Relaxed structures from a DFT study of these cases:
- interstitial B in NiAl (Pm-3m)
- B on Ni's site in NiAl (Pm-3m)
- B on Al's site in NiAl (Pm-3m)

They can include metastable forms and reference structures, such as a clean host or a free molecule. Learned potentials proposed many of the starting structures, and made any amorphous part.

A periodic cell (Al108BNi108), relaxed in r2SCAN:
217
Lattice="8.5921 8.5921 8.5921 -8.5921 8.5921 -8.5921 -8.5921 -8.5921 8.5921" pbc="T T T"
Ni -8.592 5.739 -5.696
Ni -5.725 5.725 -5.705
Ni -5.739 8.592 -5.696
Al -10.02 4.289 -4.288
Al -7.164 4.289 -4.288
Al -4.299 4.299 -4.3
Al -4.289 7.164 -4.288
Al -4.289 10.02 -4.288
Al -7.12 7.12 -4.219
Ni -11.456 2.864 -2.864
Ni -8.592 2.861 -2.858
Ni -5.728 2.864 -2.864
Ni -2.864 5.728 -2.864
Ni -2.861 8.592 -2.858
Ni -2.864 11.456 -2.864
Ni -8.592 5.703 -2.837
Ni -5.71 5.71 -2.835
Ni -5.703 8.592 -2.837
Al -10.024 1.431 -1.432
Al -7.161 1.431 -1.432
Al -10.029 4.285 -1.419
Al -7.155 4.285 -1.419
Al -4.293 4.293 -1.428
Al -7.152 7.152 -1.411
Al -4.285 7.155 -1.419
Al -1.431 7.161 -1.432
Al -4.285 10.029 -1.419
Al -1.431 10.024 -1.432
Ni -11.439 0 0
Ni -8.592 0 0
Ni -5.746 0 0
Ni -11.468 2.853 0.005
Ni -8.592 2.861 0.006
Ni -5.716 2.853 0.005
Ni -2.868 2.868 -0.023
Ni -8.592 5.717 0.005
Ni -5.723 5.723 0.01
Ni -2.853 5.716 0.005
Ni 0 5.746 0
Ni -5.717 8.592 0.005
Ni -2.861 8.592 0.006
Ni 0 8.592 0
Ni 0 11.439 0
Ni -2.853 11.468 0.005
Al -12.891 -1.416 1.432
Al -10.023 -1.432 1.432
Al -7.161 -1.432 1.432
Al -4.293 -1.416 1.432
B 0 0 1.432
Al -12.891 1.416 1.432
Al -10.023 1.432 1.432
Al -7.161 1.432 1.432
Al -4.293 1.416 1.432
Al -1.507 1.507 1.432
Al -10.029 4.289 1.432
Al -7.155 4.289 1.432
Al -4.289 4.289 1.432
Al -1.416 4.293 1.432
Al 1.416 4.293 1.432
Al -7.163 7.163 1.432
Al -4.289 7.155 1.432
Al -1.432 7.161 1.432
Al 1.432 7.161 1.432
Al -4.289 10.029 1.432
Al -1.432 10.023 1.432
Al 1.432 10.023 1.432
Al -1.416 12.891 1.432
Al 1.416 12.891 1.432
Ni -11.468 -2.853 2.859
Ni -5.716 -2.853 2.859
Ni -2.868 -2.868 2.887
Ni -11.439 0 2.864
Ni -8.592 0 2.864
Ni -5.746 0 2.864
Ni -2.854 0 2.896
Ni -11.468 2.853 2.859
Ni -8.592 2.861 2.858
Ni -5.716 2.853 2.859
Ni -2.868 2.868 2.887
Ni 0 2.854 2.896
Ni 2.868 2.868 2.887
Ni -8.592 5.717 2.859
Ni -5.723 5.723 2.854
Ni -2.853 5.716 2.859
Ni 0 5.746 2.864
Ni 2.853 5.716 2.859
Ni -5.717 8.592 2.859
Ni -2.861 8.592 2.858
Ni 0 8.592 2.864
Ni 0 11.439 2.864
Ni -2.853 11.468 2.859
Ni 2.853 11.468 2.859
Ni 0 0 3.217
Al -10.029 -4.285 4.283
Al -7.155 -4.285 4.283
Al -4.293 -4.293 4.292
Al -10.024 -1.431 4.297
Al -7.161 -1.431 4.297
Al -4.303 -1.428 4.305
Al -10.024 1.431 4.297
Al -7.161 1.431 4.297
Al -4.303 1.428 4.305
Al -10.029 4.285 4.283
Al -7.155 4.285 4.283
Al -4.293 4.293 4.292
Al -1.428 4.303 4.305
Al 1.428 4.303 4.305
Al 4.293 4.293 4.292
Al -7.152 7.152 4.275
Al -4.285 7.155 4.283
Al -1.431 7.161 4.297
Al 1.431 7.161 4.297
Al 4.285 7.155 4.283
Al -4.285 10.029 4.283
Al -1.431 10.024 4.297
Al 1.431 10.024 4.297
Al 4.285 10.029 4.283
Al -1.472 -1.472 4.373
Al -1.472 1.472 4.373
Al 1.472 1.472 4.373
Ni -8.592 -2.861 5.722
Ni -5.728 -2.864 5.728
Ni -8.592 0 5.728
Ni -5.731 0 5.735
Ni -8.592 2.861 5.722
Ni -5.728 2.864 5.728
Ni -8.592 5.703 5.701
Ni -5.71 5.71 5.699
Ni -2.864 5.728 5.728
Ni 0 5.731 5.735
Ni 2.864 5.728 5.728
Ni -5.703 8.592 5.701
Ni -2.861 8.592 5.722
Ni 0 8.592 5.728
Ni 2.861 8.592 5.722
Ni -2.882 -2.882 5.757
Ni -2.889 0 5.756
Ni 0 0 5.771
Ni -2.882 2.882 5.757
Ni 0 2.889 5.756
Ni 2.882 2.882 5.757
Al -7.12 7.12 7.083
Al -10.02 -4.289 7.152
Al -7.164 -4.289 7.152
Al -4.299 -4.299 7.164
Al -7.161 -1.431 7.16
Al -4.307 -1.437 7.173
Al -1.44 -1.44 7.181
Al -7.161 1.431 7.16
Al -4.307 1.437 7.173
Al -1.44 1.44 7.181
Al 1.44 1.44 7.181
Al -10.02 4.289 7.152
Al -7.164 4.289 7.152
Al -4.299 4.299 7.164
Al -1.437 4.307 7.173
Al 1.437 4.307 7.173
Al 4.299 4.299 7.164
Al -4.289 7.164 7.152
Al -1.431 7.161 7.16
Al 1.431 7.161 7.16
Al 4.289 7.164 7.152
Al -4.289 10.02 7.152
Al 4.289 10.02 7.152
Ni -8.592 -5.739 8.56
Ni -5.725 -5.725 8.569
Ni -5.739 -2.876 8.597
Ni -2.87 -2.87 8.602
Ni -5.731 0 8.598
Ni -2.875 0 8.597
Ni 0 0 8.566
Ni -5.739 2.876 8.597
Ni -2.87 2.87 8.602
Ni 0 2.875 8.597
Ni 2.87 2.87 8.602
Ni -8.592 5.739 8.56
Ni -5.725 5.725 8.569
Ni -2.876 5.739 8.597
Ni 0 5.731 8.598
Ni 2.876 5.739 8.597
Ni 5.725 5.725 8.569
Ni -5.739 8.592 8.56
Ni 5.739 8.592 8.56
Al -7.085 -7.085 10.024
Al -4.303 -4.303 10.024
Al -4.303 -1.437 10.024
Al -1.429 -1.429 10.024
Al -4.303 1.437 10.024
Al -1.429 1.429 10.024
Al 1.429 1.429 10.024
Al -4.303 4.303 10.024
Al -1.437 4.303 10.024
Al 1.437 4.303 10.024
Al 4.303 4.303 10.024
Al -7.085 7.085 10.024
Al 7.085 7.085 10.024
Ni -2.87 -2.87 11.446
Ni -2.87 2.87 11.446
Ni 2.87 2.87 11.446
Ni -5.731 0 11.451
Ni -2.875 0 11.451
Ni 0 0 11.482
Ni 0 2.875 11.451
Ni 0 5.731 11.451
Al -1.44 -1.44 12.867
Al -1.44 1.44 12.867
Al 1.44 1.44 12.867
Ni -2.882 -2.882 14.291
Ni -2.889 0 14.293
Ni 0 0 14.277
Ni -2.882 2.882 14.291
Ni 0 2.889 14.293
Ni 2.882 2.882 14.291
Al -1.472 -1.472 15.676
Al -1.472 1.472 15.676
Al 1.472 1.472 15.676
Ni 0 0 16.831

A periodic cell (Al108BNi108), relaxed in r2SCAN:
217
Lattice="8.5921 8.5921 8.5921 -8.5921 8.5921 -8.5921 -8.5921 -8.5921 8.5921" pbc="T T T"
Al -7.171 7.289 -7.16
Ni -8.592 5.83 -5.731
Ni -8.592 8.565 -5.423
Al -10.016 4.336 -4.318
Al -7.168 4.336 -4.318
Al -7.099 7.158 -4.246
Al -7.081 10.025 -4.247
Ni -5.718 5.734 -2.852
Ni -8.592 5.751 -2.861
Ni -2.842 5.698 -2.841
Ni -5.663 8.591 -2.837
Ni -2.826 8.583 -2.826
Ni -5.691 11.465 -2.846
Ni -2.832 11.479 -2.832
Al -1.412 4.233 -1.391
Al -12.853 4.308 -1.449
Al -10.011 4.314 -1.444
Al -7.173 4.314 -1.444
Al -4.332 4.308 -1.449
Al -4.271 7.146 -1.411
Al -1.422 7.131 -1.405
Al -7.147 7.173 -1.423
Al -7.14 10.025 -1.424
Al -4.263 10.036 -1.409
Al -1.42 10.035 -1.404
Al -1.424 12.929 -1.41
Ni -14.204 2.883 -0.068
Ni -2.98 2.883 -0.068
Ni -11.407 2.874 -0.019
Ni -8.592 2.879 -0.014
Ni -5.777 2.874 -0.019
Ni -11.443 5.738 0.008
Ni -8.592 5.748 -0.003
Ni -5.741 5.738 0.008
Ni -2.855 5.68 0.011
Ni 0 5.704 0.03
Ni -5.703 8.595 0.001
Ni -2.848 8.58 0.015
Ni 0 8.585 0.019
Ni -5.717 11.463 0.001
Ni -2.843 11.494 0.016
Ni 0 11.483 0.018
Ni 0 14.422 0.003
Ni 0 2.568 0.129
Al -12.835 -1.42 1.432
Al -4.35 -1.42 1.432
Al -1.421 -1.303 1.432
B 0 0.652 1.432
Al -12.751 1.42 1.432
Al -9.989 1.432 1.432
Al -7.195 1.432 1.432
Al -4.434 1.42 1.432
Al -15.342 1.509 1.432
Al -1.842 1.509 1.432
Al -1.427 4.225 1.432
Al 1.427 4.225 1.432
Al -12.851 4.289 1.432
Al -10.008 4.31 1.432
Al -7.176 4.31 1.432
Al -4.333 4.289 1.432
Al -4.285 7.147 1.432
Al -1.434 7.135 1.432
Al -7.164 7.183 1.432
Al -7.153 10.019 1.432
Al -4.279 10.035 1.432
Al -1.427 10.038 1.432
Al 1.427 10.038 1.432
Al -1.416 12.954 1.432
Al 1.416 12.954 1.432
Ni 0 2.568 2.736
Ni -14.315 -2.809 2.846
Ni -2.87 -2.809 2.846
Ni 0 5.704 2.834
Ni -2.848 8.58 2.849
Ni 0 8.585 2.845
Ni 2.848 8.58 2.849
Ni -2.843 11.494 2.848
Ni 0 11.483 2.846
Ni 2.843 11.494 2.848
Ni -11.431 -2.87 2.87
Ni -5.753 -2.87 2.87
Ni -14.195 -0.017 2.917
Ni -11.378 -0.018 2.892
Ni -8.592 -0.013 2.887
Ni -5.806 -0.018 2.892
Ni -2.989 -0.017 2.917
Ni -14.204 2.883 2.932
Ni -11.407 2.874 2.883
Ni -8.592 2.879 2.878
Ni -5.777 2.874 2.883
Ni -2.98 2.883 2.932
Ni -11.443 5.738 2.856
Ni -8.592 5.748 2.867
Ni -5.741 5.738 2.856
Ni -2.855 5.68 2.853
Ni 2.855 5.68 2.853
Ni -5.703 8.595 2.863
Ni -5.717 11.463 2.863
Al -12.898 -4.278 4.282
Al -4.286 -4.278 4.282
Al -9.999 -1.459 4.329
Al -7.185 -1.459 4.329
Al -12.833 -1.447 4.325
Al -4.351 -1.447 4.325
Al -1.493 -1.434 4.346
Al -12.816 1.43 4.33
Al -9.999 1.436 4.328
Al -7.186 1.436 4.328
Al -4.368 1.43 4.33
Al -1.511 1.433 4.345
Al -1.412 4.233 4.255
Al 1.412 4.233 4.255
Al -12.853 4.308 4.313
Al -10.011 4.314 4.308
Al -7.173 4.314 4.308
Al -4.332 4.308 4.313
Al -4.271 7.146 4.275
Al -1.422 7.131 4.269
Al 1.422 7.131 4.269
Al 4.271 7.146 4.275
Al -7.147 7.173 4.287
Al -7.14 10.025 4.288
Al -4.263 10.036 4.273
Al -1.42 10.035 4.268
Al 1.42 10.035 4.268
Al 4.263 10.036 4.273
Ni -2.874 -2.859 5.74
Ni 0 2.834 5.718
Ni -2.901 2.873 5.746
Ni -5.718 5.734 5.716
Ni -2.842 5.698 5.705
Ni 0 5.675 5.683
Ni 2.842 5.698 5.705
Ni -8.592 5.751 5.725
Ni -5.663 8.591 5.701
Ni -2.826 8.583 5.69
Ni 0 8.58 5.687
Ni 2.826 8.583 5.69
Ni 5.663 8.591 5.701
Ni -5.691 11.465 5.711
Ni -2.832 11.479 5.696
Ni 0 11.481 5.695
Ni 2.832 11.479 5.696
Ni 5.691 11.465 5.711
Ni -8.592 -2.917 5.774
Ni -5.75 -2.894 5.751
Ni -8.592 -0.012 5.769
Ni -5.766 -0.009 5.766
Ni -2.929 -0.002 5.755
Ni 0 0.007 5.753
Ni -8.592 2.889 5.762
Ni -5.76 2.887 5.761
Al -1.428 4.275 7.148
Al 1.428 4.275 7.148
Al -4.241 7.145 7.131
Al -1.407 7.133 7.127
Al 1.407 7.133 7.127
Al 4.241 7.145 7.131
Al -7.099 7.158 7.11
Al 7.099 7.158 7.11
Al -7.081 10.025 7.111
Al -4.224 10.022 7.127
Al -1.406 10.028 7.128
Al 1.406 10.028 7.128
Al 4.224 10.022 7.127
Al 7.081 10.025 7.111
Al -7.18 -4.359 7.201
Al -7.17 -1.461 7.187
Al -4.321 -1.446 7.181
Al -1.445 -1.419 7.169
Al -7.172 1.443 7.188
Al -4.329 1.443 7.183
Al -1.453 1.433 7.168
Al -7.168 4.336 7.182
Al -4.306 4.314 7.174
Al 4.306 4.314 7.174
Ni -8.592 8.565 8.287
Ni -5.603 8.575 8.539
Ni 5.603 8.575 8.539
Ni -5.737 -2.912 8.603
Ni -5.744 -0.012 8.607
Ni -2.889 0.003 8.593
Ni 0 0.012 8.561
Ni -5.749 2.902 8.608
Ni -2.875 2.871 8.593
Ni 0 2.854 8.595
Ni -2.839 5.722 8.586
Ni 0 5.698 8.582
Ni 2.839 5.722 8.586
Ni -5.723 5.783 8.61
Ni 5.723 5.783 8.61
Ni -2.786 8.574 8.564
Ni 0 8.579 8.569
Ni 2.786 8.574 8.564
Al -7.158 -1.457 10.024
Al -4.307 -1.445 10.024
Al -1.429 -1.41 10.024
Al -4.314 1.443 10.024
Al -1.439 1.427 10.024
Al -4.297 4.318 10.024
Al -1.43 4.282 10.024
Al 1.43 4.282 10.024
Al 4.297 4.318 10.024
Al -1.406 7.142 10.024
Al 1.406 7.142 10.024
Ni -2.889 0.003 11.455
Ni 0 0.012 11.487
Ni -2.875 2.871 11.455
Ni 0 2.854 11.453
Ni 0 5.698 11.466
Al -1.445 -1.419 12.879
Al -1.453 1.433 12.88
Al -1.428 4.275 12.9
Al 1.428 4.275 12.9
Ni -2.874 -2.859 14.308
Ni 0 0.007 14.295
Ni 0 2.834 14.33

A periodic cell (Al108BNi108), relaxed in r2SCAN:
217
Lattice="8.5921 8.5921 8.5921 -8.5921 8.5921 -8.5921 -8.5921 -8.5921 8.5921" pbc="T T T"
Ni -8.592 5.792 -5.763
Al -10.017 4.331 -4.331
Al -7.167 4.331 -4.331
Al -7.139 7.199 -4.335
Al -7.089 10.024 -4.335
Ni -8.592 5.778 -2.914
Ni -5.743 5.754 -2.89
Ni -5.688 8.597 -2.883
Ni -5.688 11.451 -2.883
Ni -14.28 2.859 -2.846
Ni -2.905 2.859 -2.846
Ni -2.849 5.702 -2.838
Al -12.822 4.323 -1.459
Al -9.995 4.333 -1.469
Al -7.189 4.333 -1.469
Al -4.362 4.323 -1.459
Al -7.167 7.195 -1.467
Al -7.151 10.024 -1.466
Al -15.681 1.432 -1.393
Al -1.503 1.432 -1.393
Al -1.453 4.257 -1.393
Al -1.425 7.125 -1.397
Al -4.296 7.161 -1.431
Al -4.275 10.024 -1.427
Al -1.42 10.024 -1.397
Al -1.425 12.923 -1.397
Ni -14.143 2.907 -0.043
Ni -11.363 2.894 -0.03
Ni -8.592 2.89 -0.026
Ni -5.821 2.894 -0.03
Ni -3.041 2.907 -0.043
Ni -2.905 5.71 0.005
Ni 0 5.664 0.035
Ni -11.414 5.762 -0.015
Ni -8.592 5.778 -0.02
Ni -5.771 5.762 -0.015
Ni -5.732 8.602 -0.018
Ni -2.861 8.574 0.01
Ni 0 8.569 0.025
Ni -5.732 11.446 -0.018
Ni -2.861 11.474 0.01
Ni 0 11.479 0.025
Ni 0 14.384 0.035
Ni 0 0.06 0.06
Ni 0 2.804 0.06
Al -15.681 -1.393 1.432
Al -1.503 -1.393 1.432
Al -15.228 1.432 1.432
Al -12.687 1.432 1.432
Al -9.972 1.432 1.432
Al -7.213 1.432 1.432
Al -4.497 1.432 1.432
Al -1.956 1.432 1.432
B 0 1.432 1.432
Al -12.8 4.316 1.432
Al -9.989 4.333 1.432
Al -7.195 4.333 1.432
Al -4.385 4.316 1.432
Al -1.503 4.257 1.432
Al -1.441 7.126 1.432
Al -7.172 7.195 1.432
Al -4.317 7.166 1.432
Al -4.296 10.024 1.432
Al -1.434 10.024 1.432
Al 1.434 10.024 1.432
Al -1.441 12.922 1.432
Ni 0 0.06 2.804
Ni 0 2.804 2.804
Ni 0 5.664 2.829
Ni 0 8.569 2.839
Ni 0 11.479 2.839
Ni -14.28 -2.846 2.859
Ni -2.905 -2.846 2.859
Ni -14.143 -0.043 2.907
Ni -11.363 -0.03 2.894
Ni -8.592 -0.026 2.89
Ni -5.821 -0.03 2.894
Ni -3.041 -0.043 2.907
Ni -14.143 2.907 2.907
Ni -11.363 2.894 2.894
Ni -8.592 2.89 2.89
Ni -5.821 2.894 2.894
Ni -3.041 2.907 2.907
Ni -2.905 5.71 2.859
Ni -11.414 5.762 2.879
Ni -8.592 5.778 2.884
Ni -5.771 5.762 2.879
Ni -5.732 8.602 2.882
Ni -2.861 8.574 2.854
Ni -5.732 11.446 2.882
Ni -2.861 11.474 2.854
Al -10.017 -4.331 4.331
Al -7.167 -4.331 4.331
Al -12.822 -1.459 4.323
Al -9.995 -1.469 4.333
Al -7.189 -1.469 4.333
Al -4.362 -1.459 4.323
Al -1.453 -1.393 4.257
Al -12.8 1.432 4.316
Al -9.989 1.432 4.333
Al -7.195 1.432 4.333
Al -4.385 1.432 4.316
Al -1.503 1.432 4.257
Al -12.822 4.323 4.323
Al -9.995 4.333 4.333
Al -7.189 4.333 4.333
Al -4.362 4.323 4.323
Al -1.453 4.257 4.257
Al 1.453 4.257 4.257
Al -1.425 7.125 4.261
Al 1.425 7.125 4.261
Al -7.167 7.195 4.331
Al -4.296 7.161 4.295
Al 4.296 7.161 4.295
Al -7.151 10.024 4.33
Al -4.275 10.024 4.291
Al -1.42 10.024 4.261
Al 1.42 10.024 4.261
Al 4.275 10.024 4.291
Al 4.296 12.887 4.295
Ni -2.849 -2.838 5.702
Ni -2.905 0.005 5.71
Ni 0 0.035 5.664
Ni 0 2.829 5.664
Ni -2.905 2.859 5.71
Ni -2.849 5.702 5.702
Ni 0 5.678 5.678
Ni 2.849 5.702 5.702
Ni -5.688 8.597 5.747
Ni -2.822 8.578 5.694
Ni 0 8.572 5.678
Ni 2.822 8.578 5.694
Ni 5.688 8.597 5.747
Ni -2.822 11.471 5.694
Ni 0 11.476 5.678
Ni 2.822 11.471 5.694
Ni -8.592 -5.763 5.792
Ni -8.592 -2.914 5.778
Ni -5.743 -2.89 5.754
Ni -11.414 -0.015 5.762
Ni -8.592 -0.02 5.778
Ni -5.771 -0.015 5.762
Ni -11.414 2.879 5.762
Ni -8.592 2.884 5.778
Ni -5.771 2.879 5.762
Ni -8.592 5.778 5.778
Ni -5.743 5.754 5.754
Ni 5.743 5.754 5.754
Al -1.425 -1.397 7.125
Al -1.441 1.432 7.126
Al -1.425 4.261 7.125
Al 1.425 4.261 7.125
Al -4.23 7.133 7.133
Al -1.403 7.123 7.123
Al 1.403 7.123 7.123
Al 4.23 7.133 7.133
Al -4.208 10.024 7.14
Al -1.397 10.024 7.123
Al 1.397 10.024 7.123
Al 4.208 10.024 7.14
Al -7.139 -4.335 7.199
Al -7.167 -1.467 7.195
Al -4.296 -1.431 7.161
Al -7.172 1.432 7.195
Al -4.317 1.432 7.166
Al -7.167 4.331 7.195
Al -4.296 4.295 7.161
Al 4.296 4.295 7.161
Al -7.139 7.199 7.199
Al 7.139 7.199 7.199
Ni -5.551 8.549 8.549
Ni 5.551 8.549 8.549
Ni -5.688 -2.883 8.597
Ni -5.732 -0.018 8.602
Ni -2.861 0.01 8.574
Ni 0 0.025 8.569
Ni 0 2.839 8.569
Ni -5.732 2.882 8.602
Ni -2.861 2.854 8.574
Ni -5.688 5.747 8.597
Ni -2.822 5.694 8.578
Ni 0 5.678 8.572
Ni 2.822 5.694 8.578
Ni 5.688 5.747 8.597
Ni -2.771 8.563 8.563
Ni 0 8.566 8.566
Ni 2.771 8.563 8.563
Al -7.089 -4.335 10.024
Al -7.151 -1.466 10.024
Al -4.275 -1.427 10.024
Al -1.42 -1.397 10.024
Al -4.296 1.432 10.024
Al -1.434 1.432 10.024
Al 1.434 1.432 10.024
Al -7.151 4.33 10.024
Al -4.275 4.291 10.024
Al -1.42 4.261 10.024
Al 1.42 4.261 10.024
Al 4.275 4.291 10.024
Al -4.208 7.14 10.024
Al -1.397 7.123 10.024
Al 1.397 7.123 10.024
Al 4.208 7.14 10.024
Ni -5.732 -0.018 11.446
Ni -5.732 2.882 11.446
Ni -5.688 -2.883 11.451
Ni -2.861 0.01 11.474
Ni 0 0.025 11.479
Ni 0 2.839 11.479
Ni -2.861 2.854 11.474
Ni -2.822 5.694 11.471
Ni 0 5.678 11.476
Ni 2.822 5.694 11.471
Al -1.425 -1.397 12.923
Al -1.441 1.432 12.922
Al 4.296 4.295 12.887
Ni 0 0.035 14.384

A periodic cell (Al108BNi107), relaxed in r2SCAN:
216
Lattice="8.5921 8.5921 8.5921 -8.5921 8.5921 -8.5921 -8.5921 -8.5921 8.5921" pbc="T T T"
Al -7.184 7.184 -7.184
Ni -8.592 5.752 -5.752
Ni -5.752 8.592 -5.752
Ni -5.731 5.731 -5.731
Al -10.021 4.301 -4.301
Al -7.163 4.301 -4.301
Al -4.296 4.296 -4.296
Al -7.157 7.157 -4.293
Al -4.301 7.163 -4.301
Al -4.301 10.021 -4.301
Ni -11.456 2.866 -2.866
Ni -8.592 2.865 -2.865
Ni -5.728 2.866 -2.866
Ni -2.861 2.861 -2.861
Ni -8.592 5.728 -2.866
Ni -5.726 5.726 -2.864
Ni -2.866 5.728 -2.866
Ni -5.728 8.592 -2.866
Ni -2.865 8.592 -2.865
Ni -2.866 11.456 -2.866
Al -12.885 1.435 -1.435
Al -10.023 1.432 -1.432
Al -7.161 1.432 -1.432
Al -4.299 1.435 -1.435
Al -1.408 1.408 -1.408
Al -10.025 4.296 -1.433
Al -7.159 4.296 -1.433
Al -4.291 4.291 -1.429
Al -1.435 4.299 -1.435
Al -7.16 7.16 -1.431
Al -4.296 7.159 -1.433
Al -1.432 7.161 -1.432
Al -4.296 10.025 -1.433
Al -1.432 10.023 -1.432
Al -1.435 12.885 -1.435
Ni -14.281 0 0
Ni -11.456 0 0
Ni -8.592 0 0
Ni -5.728 0 0
Ni -2.904 0 0
B 0 0 0
Ni -2.84 2.84 0
Ni -11.458 2.864 0
Ni -8.592 2.867 0
Ni -5.727 2.864 0
Ni 0 2.904 0
Ni -8.592 5.726 0
Ni -5.727 5.727 0
Ni -2.864 5.727 0
Ni 0 5.728 0
Ni -5.726 8.592 0
Ni -2.867 8.592 0
Ni 0 8.592 0
Ni -2.864 11.458 0
Ni 0 11.456 0
Ni 0 14.281 0
Al -12.885 -1.435 1.435
Al -10.023 -1.432 1.432
Al -7.161 -1.432 1.432
Al -4.299 -1.435 1.435
Al -1.408 -1.408 1.408
Al -12.885 1.435 1.435
Al -10.023 1.432 1.432
Al -7.161 1.432 1.432
Al -4.299 1.435 1.435
Al -1.408 1.408 1.408
Al 1.408 1.408 1.408
Al -10.025 4.296 1.433
Al -7.159 4.296 1.433
Al -4.291 4.291 1.429
Al -1.435 4.299 1.435
Al 1.435 4.299 1.435
Al -7.16 7.16 1.431
Al -4.296 7.159 1.433
Al -1.432 7.161 1.432
Al 1.432 7.161 1.432
Al -4.296 10.025 1.433
Al -1.432 10.023 1.432
Al 1.432 10.023 1.432
Al -1.435 12.885 1.435
Al 1.435 12.885 1.435
Ni -2.84 0 2.84
Ni 0 2.84 2.84
Ni -11.456 -2.866 2.866
Ni -8.592 -2.865 2.865
Ni -5.728 -2.866 2.866
Ni -2.861 -2.861 2.861
Ni -11.458 0 2.864
Ni -8.592 0 2.867
Ni -5.727 0 2.864
Ni 0 0 2.904
Ni -11.456 2.866 2.866
Ni -8.592 2.865 2.865
Ni -5.728 2.866 2.866
Ni -2.861 2.861 2.861
Ni 2.861 2.861 2.861
Ni -8.592 5.728 2.866
Ni -5.726 5.726 2.864
Ni -2.866 5.728 2.866
Ni 0 5.727 2.864
Ni 2.866 5.728 2.866
Ni -5.728 8.592 2.866
Ni -2.865 8.592 2.865
Ni 0 8.592 2.867
Ni 2.865 8.592 2.865
Ni -2.866 11.456 2.866
Ni 0 11.458 2.864
Ni 2.866 11.456 2.866
Al -10.021 -4.301 4.301
Al -7.163 -4.301 4.301
Al -4.296 -4.296 4.296
Al -10.025 -1.433 4.296
Al -7.159 -1.433 4.296
Al -4.291 -1.429 4.291
Al -1.435 -1.435 4.299
Al -10.025 1.433 4.296
Al -7.159 1.433 4.296
Al -4.291 1.429 4.291
Al -1.435 1.435 4.299
Al 1.435 1.435 4.299
Al -10.021 4.301 4.301
Al -7.163 4.301 4.301
Al -4.296 4.296 4.296
Al -1.429 4.291 4.291
Al 1.429 4.291 4.291
Al 4.296 4.296 4.296
Al -7.157 7.157 4.293
Al -4.301 7.163 4.301
Al -1.433 7.159 4.296
Al 1.433 7.159 4.296
Al 4.301 7.163 4.301
Al -4.301 10.021 4.301
Al -1.433 10.025 4.296
Al 1.433 10.025 4.296
Al 4.301 10.021 4.301
Ni -5.731 -5.731 5.731
Ni -8.592 -2.866 5.728
Ni -5.726 -2.864 5.726
Ni -2.866 -2.866 5.728
Ni -8.592 0 5.726
Ni -5.727 0 5.727
Ni -2.864 0 5.727
Ni 0 0 5.728
Ni -8.592 2.866 5.728
Ni -5.726 2.864 5.726
Ni -2.866 2.866 5.728
Ni 0 2.864 5.727
Ni 2.866 2.866 5.728
Ni -5.731 5.731 5.731
Ni -2.864 5.726 5.726
Ni 0 5.727 5.727
Ni 2.864 5.726 5.726
Ni 5.731 5.731 5.731
Ni -2.866 8.592 5.728
Ni 0 8.592 5.726
Ni 2.866 8.592 5.728
Ni -8.592 -5.752 5.752
Ni -8.592 5.752 5.752
Ni -5.752 8.592 5.752
Ni 5.752 8.592 5.752
Al -7.184 -7.184 7.184
Al -7.157 -4.293 7.157
Al -4.301 -4.301 7.163
Al -7.16 -1.431 7.16
Al -4.296 -1.433 7.159
Al -1.432 -1.432 7.161
Al -7.16 1.431 7.16
Al -4.296 1.433 7.159
Al -1.432 1.432 7.161
Al 1.432 1.432 7.161
Al -7.157 4.293 7.157
Al -4.301 4.301 7.163
Al -1.433 4.296 7.159
Al 1.433 4.296 7.159
Al 4.301 4.301 7.163
Al -7.184 7.184 7.184
Al -4.293 7.157 7.157
Al -1.431 7.16 7.16
Al 1.431 7.16 7.16
Al 4.293 7.157 7.157
Al 7.184 7.184 7.184
Ni -5.752 -5.752 8.592
Ni -5.728 -2.866 8.592
Ni -2.865 -2.865 8.592
Ni -5.726 0 8.592
Ni -2.867 0 8.592
Ni 0 0 8.592
Ni -5.728 2.866 8.592
Ni -2.865 2.865 8.592
Ni 0 2.867 8.592
Ni 2.865 2.865 8.592
Ni -2.866 5.728 8.592
Ni 0 5.726 8.592
Ni 2.866 5.728 8.592
Ni -5.752 5.752 8.592
Ni 5.752 5.752 8.592
Al -4.301 -4.301 10.021
Al -4.296 -1.433 10.025
Al -1.432 -1.432 10.023
Al -4.296 1.433 10.025
Al -1.432 1.432 10.023
Al 1.432 1.432 10.023
Al -4.301 4.301 10.021
Al -1.433 4.296 10.025
Al 1.433 4.296 10.025
Al 4.301 4.301 10.021
Ni -2.866 -2.866 11.456
Ni -2.864 0 11.458
Ni 0 0 11.456
Ni -2.866 2.866 11.456
Ni 0 2.864 11.458
Ni 2.866 2.866 11.456
Al -1.435 -1.435 12.885
Al -1.435 1.435 12.885
Al 1.435 1.435 12.885
Ni 0 0 14.281
